Relaxed crystal structures

Fe5Al4Si (P4/mmm), relaxed in revTPSS:
{"group": "P4/mmm", "cell": {"a": 2.81, "c": 14.183}, "sites": [["Fe", "1a", 0, 0, 0], ["Fe", "2g", 0, 0, 0.2034], ["Fe", "2g", 0, 0, 0.4088], ["Al", "2h", 0.5, 0.5, 0.1016], ["Al", "2h", 0.5, 0.5, 0.305], ["Si", "1d", 0.5, 0.5, 0.5]]}
